Relaxed structures: Na(110) on Ti-ended Ti2SnC(0001) (211 MAX structure)

The metal film is strained to fit the substrate, and the learned potential PET-MAD placed it. DFT then relaxed the substrate's upper half and the film's two nearest planes, with the rest of the film rigid.

The strained film alone (24 Na atoms), relaxed in r2SCAN+rVV10:
24
Lattice="6.3122 5.4666 0 -4.7342 8.1998 0 0 0 34.59" pbc="T T F"
Na 1.612 4.703 20.119
Na -2.078 5.603 20.122
Na 4.883 7.455 20.125
Na 1.192 8.369 20.12
Na -2.479 9.274 20.126
Na 0.552 11.987 20.122
Na 3.257 6.053 23.047
Na -0.428 6.963 23.044
Na -4.109 7.875 23.049
Na 0.108 3.322 23.097
Na 2.73 9.691 23.101
Na -0.947 10.608 23.101
Na 1.645 4.717 26.118
Na -2.038 5.628 26.118
Na 4.801 7.45 26.118
Na 1.119 8.361 26.118
Na -2.564 9.273 26.118
Na 0.593 12.006 26.118
Na 0.067 3.35 29.094
Na 3.223 6.084 29.094
Na -0.459 6.995 29.094
Na -4.142 7.906 29.094
Na 2.697 9.728 29.094
Na -0.985 10.639 29.094

The substrate's slab alone (18 C, 18 Sn and 36 Ti atoms), relaxed in r2SCAN+rVV10:
72
Lattice="6.3122 5.4666 0 -4.7342 8.1998 0 0 0 34.59" pbc="T T F"
Sn 0.005 1.819 5.5
Sn -1.573 4.552 5.5
Sn 1.583 4.552 5.5
Sn 4.739 4.552 5.5
Sn -3.151 7.286 5.5
Sn 0.005 7.286 5.5
Sn 3.161 7.286 5.5
Sn -1.573 10.019 5.5
Sn 1.583 10.019 5.5
Ti 0 3.644 7.999
Ti 3.156 3.644 7.999
Ti -1.578 6.378 7.999
Ti 1.578 6.378 7.999
Ti 4.734 6.378 7.999
Ti -3.156 9.111 7.999
Ti 0 9.111 7.999
Ti 3.156 9.111 7.999
Ti 1.578 11.844 7.999
C 0 0 9.098
C -1.578 2.733 9.098
C 1.578 2.733 9.098
C -3.156 5.467 9.098
C 0 5.467 9.098
C 3.156 5.467 9.098
C -1.578 8.2 9.098
C 1.578 8.2 9.098
C 0 10.933 9.098
Ti 0 1.822 10.214
Ti -1.578 4.556 10.214
Ti 1.578 4.556 10.214
Ti 4.734 4.556 10.214
Ti -3.156 7.289 10.214
Ti 0 7.289 10.214
Ti 3.156 7.289 10.214
Ti -1.578 10.022 10.214
Ti 1.578 10.022 10.214
Sn 0 3.644 12.525
Sn 3.156 3.644 12.525
Sn -1.578 6.378 12.525
Sn 1.578 6.378 12.525
Sn 4.734 6.378 12.525
Sn -3.156 9.111 12.525
Sn 0 9.111 12.525
Sn 3.156 9.111 12.525
Sn 1.578 11.844 12.525
Ti 0 1.822 14.841
Ti -1.578 4.555 14.841
Ti 1.578 4.555 14.841
Ti 4.734 4.555 14.841
Ti -3.156 7.288 14.841
Ti 0 7.288 14.841
Ti 3.156 7.288 14.841
Ti -1.578 10.022 14.841
Ti 1.578 10.022 14.841
C 0 0 15.992
C -1.578 2.733 15.992
C 1.578 2.733 15.992
C -3.156 5.466 15.992
C 0 5.466 15.992
C 3.156 5.466 15.992
C -1.578 8.2 15.992
C 1.578 8.2 15.992
C 0 10.933 15.992
Ti 0 3.644 17.037
Ti 3.156 3.644 17.037
Ti -1.578 6.378 17.037
Ti 1.578 6.378 17.037
Ti 4.734 6.378 17.037
Ti -3.156 9.111 17.037
Ti 0 9.111 17.037
Ti 3.156 9.111 17.037
Ti 1.578 11.844 17.037

The strained film alone (24 Na atoms), relaxed in r2SCAN+rVV10:
24
Lattice="6.3122 5.4666 0 -4.7342 8.1998 0 0 0 34.59" pbc="T T F"
Na 1.635 4.717 19.256
Na -2.047 5.628 19.256
Na 4.791 7.45 19.256
Na 1.109 8.361 19.256
Na -2.573 9.273 19.256
Na 0.583 12.006 19.256
Na 0.057 3.351 22.233
Na 3.213 6.084 22.233
Na -0.469 6.995 22.233
Na -4.151 7.906 22.233
Na 2.687 9.728 22.233
Na -0.995 10.639 22.233
Na 1.635 4.717 25.209
Na -2.047 5.628 25.209
Na 4.791 7.45 25.209
Na 1.109 8.361 25.209
Na -2.573 9.273 25.209
Na 0.583 12.006 25.209
Na 0.057 3.351 28.185
Na 3.213 6.084 28.185
Na -0.469 6.995 28.185
Na -4.151 7.906 28.185
Na 2.687 9.728 28.185
Na -0.995 10.639 28.185
